Relaxed structures from a DFT study of an ordered monolayer of the thiol C11H24S (R-SH → RS* + ½ H2, R = undecyl) on bare Ag(111)

They can include metastable forms, forms that only their symmetry keeps from distorting, and reference structures, such as a clean host or a free molecule. Many lattices were held, and may come from another functional. Learned potentials proposed many of the starting structures, and made any amorphous part.

A free molecule (11 C, 24 H and 1 S atoms), relaxed in rev-vdW-DF2:
36
pbc="F F F"
S 0.422 0.238 -7.701
C -0.502 0.051 -6.136
C 0.36 0.14 -4.881
C -0.465 0.028 -3.596
C 0.387 0.108 -2.329
C -0.426 -0.005 -1.04
C 0.429 0.076 0.225
C -0.381 -0.036 1.517
C 0.475 0.043 2.78
C -0.333 -0.068 4.073
C 0.523 0.015 5.337
C -0.297 -0.095 6.622
H 1.206 -0.853 -7.548
H -1.238 0.871 -6.159
H -1.069 -0.893 -6.161
H 0.918 1.092 -4.89
H 1.118 -0.664 -4.902
H -1.225 0.832 -3.577
H -1.027 -0.925 -3.599
H 1.15 -0.693 -2.352
H 0.947 1.062 -2.326
H -1.189 0.796 -1.017
H -0.985 -0.959 -1.042
H 0.989 1.03 0.227
H 1.192 -0.725 0.202
H -0.942 -0.99 1.514
H -1.143 0.766 1.541
H 1.237 -0.76 2.756
H 1.037 0.996 2.781
H -0.893 -1.022 4.074
H -1.096 0.734 4.097
H 1.285 -0.785 5.312
H 1.082 0.968 5.333
H 0.339 -0.03 7.517
H -0.839 -1.053 6.664
H -1.045 0.712 6.683

A free molecule (11 C, 24 H and 1 S atoms), relaxed in rev-vdW-DF2:
36
pbc="F F F"
S -0.689 0.006 -7.586
C 0.397 0.001 -6.111
C -0.468 0.005 -4.854
C 0.371 0.003 -3.574
C -0.475 -0.001 -2.301
C 0.36 0.002 -1.021
C -0.481 -0.001 0.256
C 0.355 -0.002 1.535
C -0.485 -0.005 2.812
C 0.351 -0.003 4.092
C -0.487 -0.002 5.37
C 0.361 0.001 6.641
H 0.293 0.003 -8.515
H 1.043 0.892 -6.133
H 1.035 -0.895 -6.133
H -1.132 -0.878 -4.862
H -1.126 0.893 -4.863
H 1.037 -0.881 -3.573
H 1.034 0.888 -3.569
H -1.136 -0.888 -2.304
H -1.143 0.881 -2.303
H 1.023 0.887 -1.019
H 1.028 -0.88 -1.019
H -1.146 -0.885 0.253
H -1.148 0.882 0.256
H 1.019 0.884 1.537
H 1.022 -0.885 1.534
H -1.148 -0.891 2.811
H -1.154 0.876 2.812
H 1.018 -0.886 4.095
H 1.016 0.881 4.092
H -1.151 -0.886 5.369
H -1.153 0.88 5.366
H 1.012 -0.887 6.684
H -0.264 0.001 7.547
H 1.01 0.891 6.681

A slab (20 Ag, 22 C, 46 H and 2 S atoms), relaxed in rev-vdW-DF2 with the first 10 atoms held:
90
Lattice="-7.2064 2.4964 0 0 -4.9927 0 0 0 42" pbc="T T F"
Ag -2.882 -3.328 1
Ag 0 -3.328 1
Ag -4.324 -0.832 1
Ag -1.441 -0.832 1
Ag -5.765 1.664 1
Ag -1.441 -4.161 3.354
Ag -5.765 -1.664 3.354
Ag -2.883 -1.664 3.354
Ag 0 -1.664 3.354
Ag -4.324 0.832 3.354
Ag -4.331 -2.532 5.703
Ag -1.466 -2.526 5.721
Ag -0.026 -0.052 5.706
Ag -5.775 -0.047 5.717
Ag -2.886 -0.006 5.762
Ag -0.093 -3.373 8.015
Ag -5.772 1.528 8.026
Ag -4.264 -0.863 8.058
Ag -1.441 -0.853 8.117
Ag -2.935 -3.36 8.195
S -5.873 -1.827 9.885
S -1.849 -2.118 10.246
H -3.674 -0.656 10.98
H -2.072 0.087 11.217
C -2.647 -0.849 11.332
H -6.869 1.537 11.368
C -6.087 -2.687 11.505
H -5.128 -3.197 11.712
H -0.209 -3.707 12.338
H -5.704 -0.834 12.535
C -6.435 -1.663 12.579
C -2.638 -1.32 12.785
H -3.334 -2.171 12.906
H -1.632 -1.711 13.036
H -3.985 0.224 13.511
H -2.271 0.628 13.648
C -2.994 -0.201 13.768
C -6.449 -2.235 13.999
H -7.198 1.948 14.079
H -5.468 -2.7 14.221
H -0.525 -3.19 14.81
H -6.007 -0.33 14.916
C -6.745 -1.147 15.034
C -2.998 -0.666 15.225
H -3.743 -1.474 15.354
H -2.016 -1.122 15.463
H -4.269 0.91 15.993
H -2.541 -3.727 16.087
C -3.284 0.456 16.223
C -6.731 -1.631 16.482
H -0.272 0.059 16.615
H -5.748 -2.09 16.708
H -0.782 -2.544 17.251
H -6.26 0.298 17.339
C -7.007 -0.507 17.481
C -3.267 -0.007 17.68
H -4.015 -0.811 17.821
H -2.285 -0.467 17.905
H -4.52 -3.416 18.457
H -2.791 -3.069 18.536
C -3.536 1.118 18.679
C -6.991 -0.959 18.941
H -0.533 -4.258 19.088
H -6.008 -1.418 19.171
H -1.038 -1.862 19.695
H -6.515 0.981 19.77
C -0.054 -2.318 19.925
C -3.512 0.657 20.136
H -4.257 -0.149 20.279
H -2.528 0.199 20.358
H -4.769 -2.758 20.919
H -3.041 -2.403 20.995
C -3.782 -3.213 21.138
C -0.03 -2.754 21.39
H -0.773 -3.559 21.549
H -6.251 -0.709 21.62
H -1.294 -1.175 22.146
H -6.778 1.698 22.183
C -0.301 -1.609 22.366
C -3.754 -3.68 22.594
H -4.476 0.487 22.723
H -2.76 0.88 22.816
H -5.071 -2.149 23.419
H -3.344 -1.735 23.497
C -4.064 -2.564 23.591
C -0.238 -2.036 23.832
H -0.978 -2.825 24.05
H -6.449 0.06 24.087
H -0.441 -1.191 24.51
H -4.027 -2.926 24.631

A slab (20 Ag, 22 C, 46 H and 2 S atoms), relaxed in rev-vdW-DF2 with the first 10 atoms held:
90
Lattice="-7.2064 2.4964 0 0 -4.9927 0 0 0 42" pbc="T T F"
Ag -2.882 -3.328 1
Ag 0 -3.328 1
Ag -4.324 -0.832 1
Ag -1.441 -0.832 1
Ag -5.765 1.664 1
Ag -1.441 -4.161 3.354
Ag -5.765 -1.664 3.354
Ag -2.883 -1.664 3.354
Ag 0 -1.664 3.354
Ag -4.324 0.832 3.354
Ag -1.461 -2.539 5.715
Ag -5.769 -0.024 5.715
Ag -2.908 -0.031 5.702
Ag -0.004 -0.047 5.705
Ag -4.348 -2.499 5.764
Ag -1.475 -0.951 8.019
Ag -7.159 -0.87 8.001
Ag -2.98 -3.355 8.064
Ag -5.809 1.644 8.114
Ag -4.306 -0.862 8.196
S -1.368 -4.312 9.891
S -5.421 0.336 10.228
H -3.589 -3.223 10.996
H -5.187 -2.468 11.229
H -0.428 -1.016 11.337
C -4.621 1.583 11.338
C -1.198 -0.236 11.488
H -2.169 -0.732 11.67
H -7.054 -1.306 12.369
C -0.839 -4.241 12.591
H -1.554 -3.397 12.562
C -4.649 1.089 12.782
H -3.96 0.231 12.896
H -5.66 0.704 13.019
H -3.295 -2.383 13.543
H -5.007 -1.966 13.672
C -4.291 -2.803 13.785
C -0.845 0.151 14
H -0.107 -0.669 14.071
H -1.834 -0.305 14.205
H -6.76 -0.831 14.842
H -1.275 -2.949 14.944
C -0.545 -3.774 15.054
C -4.305 -3.287 15.236
H -3.566 0.892 15.362
H -5.292 1.254 15.459
H -3.03 -1.728 16.031
H -4.758 -1.365 16.117
C -4.019 -2.179 16.249
C -0.572 -4.277 16.496
H -7.035 2.402 16.625
H -1.559 0.259 16.71
H -6.519 -0.211 17.291
H -1.042 -2.357 17.369
C -0.299 -3.165 17.51
C -4.048 -2.658 17.701
H -3.307 -3.469 17.837
H -5.036 -3.112 17.916
H -2.784 -1.097 18.503
H -4.512 -0.734 18.573
C -3.775 -1.547 18.714
C -0.327 -3.631 18.965
H -6.79 -1.942 19.11
H -1.314 -4.083 19.186
H -6.273 0.444 19.737
H -0.795 -1.695 19.806
C -0.055 -2.502 19.959
C -3.814 -2.026 20.164
H -3.083 -2.845 20.301
H -4.807 -2.471 20.374
H -2.538 -0.48 20.975
H -4.261 -0.099 21.045
C -3.533 -0.921 21.181
C -0.089 -2.951 21.419
H -1.082 -3.389 21.643
H -6.564 -1.27 21.573
H -0.519 -0.997 22.232
H -6.009 1.097 22.192
C -7.009 0.676 22.407
C -3.578 -1.407 22.63
H -2.868 -2.243 22.753
H -4.579 -1.828 22.84
H -2.247 0.094 23.484
C -3.26 -0.309 23.643
H -3.968 0.53 23.555
C -7.078 0.235 23.867
H -0.875 -2.64 24.12
H -6.358 -0.573 24.073
H -6.853 1.066 24.553
H -3.31 -0.683 24.677

A slab (20 Ag, 22 C, 46 H and 2 S atoms), relaxed in rev-vdW-DF2 with the first 10 atoms held:
90
Lattice="-7.2064 2.4964 0 0 -4.9927 0 0 0 42" pbc="T T F"
Ag -2.882 -3.328 1
Ag 0 -3.328 1
Ag -4.324 -0.832 1
Ag -1.441 -0.832 1
Ag -5.765 1.664 1
Ag -1.441 -4.161 3.354
Ag -5.765 -1.664 3.354
Ag -2.883 -1.664 3.354
Ag 0 -1.664 3.354
Ag -4.324 0.832 3.354
Ag -4.339 -2.541 5.699
Ag -1.474 -2.545 5.725
Ag -5.8 -0.021 5.695
Ag -2.879 -0.027 5.711
Ag -0.003 -0.024 5.765
Ag -4.356 -0.886 7.976
Ag -2.916 -3.386 8.123
Ag -1.498 -0.865 8.058
Ag -7.183 -0.849 8.107
Ag -5.809 1.659 8.12
S -1.058 -2.235 10.137
S -4.406 1.289 10.181
H -3.559 -1.469 10.645
H -6.989 2.279 10.661
C -4.291 -2.127 11.138
H -5.274 -1.626 11.108
H -1.489 -0.101 11.145
C -0.602 -0.76 11.152
H -2.877 -2.919 12.551
C -3.857 -2.406 12.572
C -0.222 -1.141 12.576
H -6.468 0.808 12.564
H -3.037 -0.431 12.906
H -0.974 -1.83 12.999
H -6.604 -1.681 12.99
H -4.565 -3.103 13.054
C -0.121 -4.877 13.445
H -1.093 -4.348 13.421
C -3.754 -1.117 13.391
H -4.727 -0.59 13.368
C -3.345 -1.355 14.845
H -2.359 -1.859 14.872
H -5.953 1.839 14.931
C -6.936 2.348 14.897
H -6.174 -0.652 15.24
H -2.579 0.639 15.189
H -4.053 -2.059 15.319
H -0.446 -0.852 15.357
H -4.27 0.43 15.64
H -0.658 -3.359 15.689
C -6.875 -1.359 15.72
C -3.281 -0.069 15.668
C -2.873 -0.288 17.125
H -5.471 -2.056 17.21
C -6.466 -1.571 17.176
H -1.879 -0.775 17.158
H -2.142 -3.273 17.458
H -5.739 0.439 17.494
H -3.571 -1.002 17.601
H -7.161 -2.284 17.658
C -2.832 -3.99 17.941
H -3.829 -3.51 17.913
H -0.218 -2.291 17.95
C -6.427 -0.275 17.982
C -6.009 -0.473 19.438
H -1.413 0.322 19.425
C -2.414 0.795 19.397
H -5.007 -0.943 19.468
H -1.71 -2.18 19.722
H -5.308 1.547 19.753
H -6.69 -1.196 19.923
H -3.098 0.072 19.878
C -2.386 -2.906 20.21
H -3.389 -2.437 20.191
C -5.984 0.823 20.245
H -6.987 1.291 20.222
H -0.95 -3.576 21.67
C -1.949 -3.106 21.661
H -4.548 0.159 21.706
C -5.547 0.63 21.696
H -4.869 -2.316 21.993
H -1.268 -1.061 21.97
H -2.624 -3.826 22.154
H -6.221 -0.088 22.193
C -5.507 -3.061 22.489
C -1.909 -1.808 22.461
H -6.512 -2.62 22.582
H -2.914 -1.366 22.553
H -5.116 -3.215 23.507
H -1.523 -1.968 23.48

A slab (12 Ag, 11 C, 23 H and 1 S atoms), relaxed in rev-vdW-DF2 with the first 6 atoms held:
47
Lattice="-4.3238 2.4964 0 0 -4.9927 0 0 0 42" pbc="T T F"
Ag 0 -3.328 1
Ag -1.441 -0.832 1
Ag -2.882 1.664 1
Ag -2.883 -1.664 3.354
Ag 0 -1.664 3.354
Ag -1.441 0.832 3.354
Ag -1.453 -2.465 5.75
Ag -2.869 0.01 5.714
Ag -4.305 2.476 5.739
Ag -4.315 -0.831 7.989
Ag -2.898 -3.3 8.146
Ag -1.415 -0.839 8.155
S -2.245 0.376 10.208
H -0.689 -2.742 10.407
C -0.961 -3.596 11.052
H -0.059 -4.217 11.189
H -2.443 -2.532 12.2
C -1.492 -3.068 12.38
H -0.295 -1.272 12.366
C -0.499 -2.117 13.05
H -1.727 -3.913 13.052
H -3.852 -0.135 13.189
H -1.974 -1.085 14.249
H -4.157 -2.258 14.382
C -0.997 -1.586 14.393
H -1.194 -2.436 15.075
C -0.024 -0.616 15.06
H -3.368 1.381 15.196
H -1.498 0.404 16.273
H -3.681 -0.766 16.422
C -0.519 -0.097 16.408
C -3.873 -1.629 17.088
H -0.714 -0.955 17.081
H -2.892 -2.129 17.219
H -1.026 -3.121 18.307
C -0.05 -3.627 18.442
H -3.209 0.694 18.5
H -0.253 -4.496 19.098
C -3.407 -0.183 19.147
H -2.428 -0.686 19.274
H -0.562 -1.694 20.375
C -3.913 0.293 20.509
H -2.726 -2.873 20.614
H -4.12 -0.587 21.146
C -2.937 1.225 21.222
H -1.974 0.721 21.409
H -3.332 1.563 22.193

A slab (12 Ag, 11 C, 23 H and 1 S atoms), relaxed in rev-vdW-DF2 with the first 6 atoms held:
47
Lattice="-4.3238 2.4964 0 0 -4.9927 0 0 0 42" pbc="T T F"
Ag 0 -3.328 1
Ag -1.441 -0.832 1
Ag -2.882 1.664 1
Ag -2.883 -1.664 3.354
Ag 0 -1.664 3.354
Ag -1.441 0.832 3.354
Ag -1.454 -2.491 5.724
Ag -2.878 0.027 5.749
Ag -0.016 -0.012 5.745
Ag -4.313 -0.835 8.021
Ag -1.448 -0.79 8.137
Ag -2.936 1.656 8.158
S -1.672 -2.36 10.117
H -3.433 -0.927 11.047
C -2.575 -1.477 11.471
H -1.3 0.257 11.523
H -2.964 -2.268 12.135
C -1.616 -0.552 12.209
H -0.701 -1.118 12.468
H -3.153 0.581 13.248
H -1.003 -3.148 13.473
C -2.21 0.052 13.484
C -1.24 -3.978 14.167
H -2.485 -0.757 14.189
H -0.278 -4.499 14.344
H -2.719 -2.897 15.324
C -1.752 -3.411 15.49
H -0.567 -1.6 15.47
C -0.773 -2.446 16.154
H -1.972 0.748 16.184
H -4.123 -0.459 16.298
H -2.238 -1.399 17.357
C -1.263 -1.907 17.498
H -0.095 -0.086 17.489
H -1.465 -2.756 18.179
C -0.281 -0.946 18.162
H -3.625 1.045 18.278
H -1.72 0.081 19.419
H -3.891 -1.118 19.521
C -0.744 -0.434 19.527
C -4.066 -1.984 20.186
H -0.93 -1.294 20.199
H -3.091 -2.499 20.273
H -1.153 -3.46 21.505
C -0.189 -3.994 21.564
H -3.776 -0.81 22.01
H -0.322 0.152 22.259

A slab (12 Ag, 11 C, 23 H and 1 S atoms), relaxed in rev-vdW-DF2 with the first 6 atoms held:
47
Lattice="-4.3238 2.4964 0 0 -4.9927 0 0 0 42" pbc="T T F"
Ag 0 -3.328 1
Ag -1.441 -0.832 1
Ag -2.882 1.664 1
Ag -2.883 -1.664 3.354
Ag 0 -1.664 3.354
Ag -1.441 0.832 3.354
Ag -4.299 -2.505 5.744
Ag -1.441 -2.51 5.715
Ag -2.901 -0.004 5.755
Ag -1.43 -0.869 8.018
Ag -4.277 -0.812 8.132
Ag -2.913 -3.296 8.155
S -1.412 -3.881 10.11
H -1.069 -1.643 11.049
C -1.108 -2.662 11.47
H -3.291 -0.379 11.521
H -1.986 -2.727 12.135
C -4.146 -0.522 12.205
H -4.164 -1.598 12.465
H -3.946 1.378 13.238
H -1.779 0.144 13.5
C -3.936 0.298 13.482
H -0.46 -2.362 14.174
C -2.626 -0.056 14.184
H -2.603 -1.148 14.375
H -2.443 -3.216 15.326
H -0.248 -4.431 15.505
C -2.408 0.684 15.504
C -1.089 0.323 16.184
H -3.249 0.466 16.19
H -1.047 -0.774 16.335
H -0.919 -2.873 17.382
C -0.877 -3.97 17.527
H -3.04 -1.586 17.528
C -3.881 -1.846 18.2
H -1.717 0.777 18.204
H -3.834 2.046 18.323
H -3.712 -0.079 19.444
H -1.512 -1.294 19.559
C -3.67 -1.181 19.56
H -0.185 -3.94 20.233
C -2.351 -1.57 20.225
H -2.308 -2.671 20.321
H -2.175 0.173 21.528
C -2.155 -0.928 21.597
H -1.192 -1.218 22.048
H -2.956 -1.23 22.292

A slab (28 Ag, 22 C, 46 H and 2 S atoms), relaxed in rev-vdW-DF2 with the first 14 atoms held:
98
Lattice="-10.089 -2.4964 0 0 -4.9927 0 0 0 42" pbc="T T F"
Ag -7.206 -5.825 1
Ag -4.324 -5.825 1
Ag -8.648 -3.328 1
Ag -5.765 -3.328 1
Ag -2.882 -3.328 1
Ag 0 -3.328 1
Ag -1.441 -0.832 1
Ag -8.648 -6.657 3.354
Ag -7.206 -4.161 3.354
Ag -4.324 -4.161 3.354
Ag -1.441 -4.161 3.354
Ag -5.765 -1.664 3.354
Ag -2.883 -1.664 3.354
Ag 0 -1.664 3.354
Ag -8.675 -4.996 5.712
Ag -5.782 -5.014 5.718
Ag -2.926 -5.017 5.72
Ag -0.015 -4.992 5.724
Ag -4.363 -2.496 5.731
Ag -1.458 -2.518 5.7
Ag -7.241 -2.546 5.767
Ag -7.239 -5.87 8.031
Ag -2.866 -3.309 8.029
Ag -1.493 -0.831 8.046
Ag -4.373 -5.91 8.146
Ag -5.834 -3.367 8.118
Ag -0.053 -3.364 8.091
Ag -8.709 -3.318 8.163
S -4.455 -4.26 10.069
S -9.27 -4.781 10.181
H -1.445 -5.17 10.812
H -1.516 -2.665 10.786
H -6.558 -5.071 11
H -6.805 -2.595 10.975
C -0.671 -2.149 11.271
C -5.747 -4.429 11.38
C -1.069 -0.74 11.69
C -6.287 -3.078 11.827
H -5.443 -2.416 12.1
H -0.183 -0.192 12.059
H -5.252 -4.952 12.215
H -0.392 -2.738 12.162
H -3.039 -1.33 12.367
H -3.028 -3.836 12.573
H -8.295 -6.347 12.669
H -8.094 -3.869 12.701
C -2.149 -0.813 12.779
C -7.252 -3.22 13.005
C -2.571 -4.459 13.365
C -7.794 -6.875 13.505
H -1.779 -1.457 13.601
H -1.674 -3.911 13.711
H -6.949 -6.225 13.809
H -6.745 -3.742 13.839
H -4.412 -5.224 14.222
H -4.54 -2.706 14.308
H -9.771 -5.13 14.434
H -9.621 -2.662 14.368
C -3.543 -4.613 14.538
C -8.761 -7.031 14.679
C -4.045 -3.288 15.11
C -9.271 -5.705 15.239
H -3.052 -5.195 15.343
H -3.182 -2.675 15.436
H -8.261 -2.604 15.49
H -8.409 -5.084 15.553
H -5.86 -4.105 15.962
H -6.066 -1.596 16.022
H -1.017 -3.976 16.09
H -1.11 -1.458 16.208
C -5.013 -3.466 16.281
C -0.143 -3.379 16.415
C -5.553 -2.149 16.833
C -0.625 -2.057 17.005
H -4.508 -4.025 17.093
H -4.706 -1.508 17.144
H -9.739 -6.474 17.204
H -9.84 -3.958 17.334
H -7.568 -5.456 17.733
H -7.36 -2.971 17.702
H -2.581 -5.311 17.895
H -2.459 -2.835 17.853
C -6.514 -2.326 18.01
C -1.597 -2.218 18.174
C -7.058 -5.998 18.551
C -2.108 -0.886 18.719
H -6.002 -2.874 18.825
H -6.214 -5.354 18.858
H -1.248 -5.267 19.048
H -1.106 -2.784 18.988
H -8.874 -6.816 19.446
H -3.975 -1.636 19.56
C -8.017 -6.18 19.726
C -3.099 -1.043 19.87
H -8.417 -5.215 20.077
H -3.464 -5.059 20.227
H -7.511 -6.664 20.577
H -2.635 -1.561 20.725

A slab (28 Ag, 22 C, 46 H and 2 S atoms), relaxed in rev-vdW-DF2 with the first 14 atoms held:
98
Lattice="-10.089 -2.4964 0 0 -4.9927 0 0 0 42" pbc="T T F"
Ag -7.206 -5.825 1
Ag -4.324 -5.825 1
Ag -8.648 -3.328 1
Ag -5.765 -3.328 1
Ag -2.882 -3.328 1
Ag 0 -3.328 1
Ag -1.441 -0.832 1
Ag -8.648 -6.657 3.354
Ag -7.206 -4.161 3.354
Ag -4.324 -4.161 3.354
Ag -1.441 -4.161 3.354
Ag -5.765 -1.664 3.354
Ag -2.883 -1.664 3.354
Ag 0 -1.664 3.354
Ag -8.668 -5.013 5.701
Ag -2.936 -4.978 5.749
Ag -0.019 -4.997 5.696
Ag -7.226 -2.493 5.707
Ag -4.336 -2.493 5.718
Ag -1.458 -2.531 5.739
Ag -5.784 -5.025 5.767
Ag -8.676 -3.359 7.999
Ag -5.821 -3.341 8.037
Ag -1.445 -0.812 7.991
Ag -0.062 -3.32 8.141
Ag -7.204 -5.817 8.155
Ag -4.372 -5.813 8.171
Ag -2.907 -3.338 8.152
S -8.668 -6.166 10.161
S -3.794 -2.211 10.235
H -2.06 -5.476 10.276
H -9.27 -3.896 10.853
H -6.85 -3.65 10.957
C -2.395 -1.265 10.987
H -1.556 -1.965 11.132
C -8.7 -4.723 11.31
C -7.329 -4.234 11.767
H -6.665 -5.092 11.977
H -1.451 -3.916 12.048
H -3.69 -4.97 12.137
H -9.275 -5.091 12.178
C -2.787 -5.588 12.297
H -5.866 -1.965 12.742
C -1.642 -4.704 12.802
H -8.259 -2.598 12.836
H -0.708 -0.304 12.856
C -7.489 -3.373 13.025
H -3.047 -1.363 13.049
C -6.211 -2.687 13.506
H -5.397 -3.433 13.6
H -7.888 -4.009 13.84
H -0.718 -2.287 13.851
H -2.869 -3.514 14.134
C -1.907 -4.063 14.163
H -9.905 -6.143 14.533
H -5.057 -5.324 14.593
C -0.787 -3.112 14.585
H -7.321 -6.332 14.784
H -2.032 -4.855 14.926
C -6.423 -1.988 14.851
C -5.241 -6.135 15.322
H -4.32 -1.759 15.325
H -9.878 -3.23 15.636
H -6.662 -2.748 15.62
C -0.958 -2.523 15.984
H -1.93 -1.995 16.046
H -8.948 -4.588 16.276
C -9.919 -4.061 16.367
H -4.242 -3.764 16.439
C -5.449 -5.537 16.714
H -6.408 -4.981 16.734
H -1.013 -3.343 16.725
H -3.353 -5.148 17.081
C -4.317 -4.607 17.152
H -8.86 -6.705 17.426
H -5.562 -6.357 17.45
C -10.048 -3.49 17.779
H -0.924 -0.456 17.872
H -7.94 -3.087 18.042
C -8.903 -2.549 18.151
H -3.313 -2.261 18.274
H -0.006 -1.824 18.509
C -4.477 -4.059 18.57
H -5.448 -3.53 18.655
H -2.379 -3.638 18.864
C -3.347 -3.113 18.979
H -7.777 -5.208 19.231
H -4.528 -4.901 19.287
C -9.005 -6.982 19.57
H -9.962 -6.435 19.678
H -6.879 -6.601 19.87
C -7.839 -6.06 19.928
H -9.052 -2.828 20.289
C -3.479 -2.595 20.41
H -4.431 -2.058 20.553
H -2.662 -1.901 20.667
H -7.934 -5.656 20.948
H -3.456 -3.426 21.134

A slab (28 Ag, 22 C, 46 H and 2 S atoms), relaxed in rev-vdW-DF2 with the first 14 atoms held:
98
Lattice="-5.7651 -4.9927 0 1.4413 -7.4891 0 0 0 42" pbc="T T F"
Ag -4.324 -10.818 1
Ag -2.882 -8.321 1
Ag 0 -8.321 1
Ag -4.324 -5.825 1
Ag -1.441 -5.825 1
Ag -2.882 -3.328 1
Ag 0 -3.328 1
Ag -4.324 -9.153 3.354
Ag -1.441 -9.153 3.354
Ag -2.883 -6.657 3.354
Ag 0 -6.657 3.354
Ag -4.324 -4.161 3.354
Ag -1.441 -4.161 3.354
Ag 0 -1.664 3.354
Ag -2.894 -9.985 5.723
Ag -4.362 -7.493 5.712
Ag -1.468 -7.467 5.705
Ag 1.407 -7.477 5.7
Ag -2.901 -4.98 5.729
Ag -0.036 -4.985 5.73
Ag -1.462 -2.465 5.746
Ag -4.395 -5.829 8.045
Ag -4.289 -10.801 8.071
Ag -2.927 -8.304 8.051
Ag -0.05 -8.26 8.069
Ag -1.589 -5.791 8.118
Ag 0.036 -3.374 8.101
Ag -2.941 -3.309 8.112
S -0.25 -6.665 10.064
S -1.413 -2.83 10.058
H -2.535 -8.733 10.723
H -3.503 -5.049 10.811
H -3.073 -7.131 11.27
H -1.135 -4.8 11.405
H -3.905 -3.438 11.405
C -2.4 -7.971 11.517
C -0.948 -7.513 11.548
C -1.79 -3.916 11.48
C -3.255 -4.31 11.599
H -0.286 -8.373 11.733
H -4.437 -9.821 12.325
H -0.805 -6.788 12.367
H -5.24 -6.111 12.45
H -1.479 -3.334 12.366
H -4.893 -8.196 12.838
C -2.758 -8.56 12.89
H -4.226 -11.968 12.964
C -3.546 -4.876 12.988
H -2.074 -9.401 13.109
C -4.203 -9.03 13.065
H -2.865 -5.721 13.198
C -4.99 -5.323 13.187
H -2.542 -7.8 13.667
H -3.3 -4.105 13.745
H -0.386 -5.808 14.061
H -1.168 -2.093 14.151
C -4.45 -9.538 14.49
C -5.238 -5.827 14.608
H -0.819 -4.177 14.568
H -3.751 -10.368 14.705
H -0.164 -7.952 14.655
H -4.541 -6.657 14.829
C -0.114 -5.005 14.772
C -0.905 -1.291 14.868
H -4.182 -8.737 15.207
H -4.978 -5.024 15.326
H -1.967 -6.841 15.724
H -2.764 -3.121 15.805
C -0.331 -5.512 16.199
H -2.478 -5.225 16.207
H -1.834 -8.995 16.283
C -1.132 -1.796 16.292
H 0.394 -6.319 16.416
C -1.751 -6.025 16.443
H -0.408 -2.601 16.516
C -2.552 -2.306 16.525
H -0.102 -4.703 16.921
H -0.907 -0.984 17.013
H -3.574 -7.91 17.329
H -4.375 -4.187 17.402
H -4.153 -6.313 17.796
H -3.517 -10.081 17.868
C -2.001 -6.532 17.864
C -2.807 -2.811 17.944
C -2.778 -10.859 18.131
H -1.258 -7.314 18.112
C -3.414 -7.091 18.056
H -2.065 -3.593 18.195
H -1.826 -5.713 18.588
H -1.191 -9.48 18.667
C -3.051 -11.373 19.544
C -3.684 -7.604 19.47
H -4.047 -11.839 19.621
H -4.689 -8.051 19.553
H -2.95 -8.372 19.761
H -3.745 -4.636 19.841
H -3.619 -6.791 20.21
H -3.006 -10.557 20.283
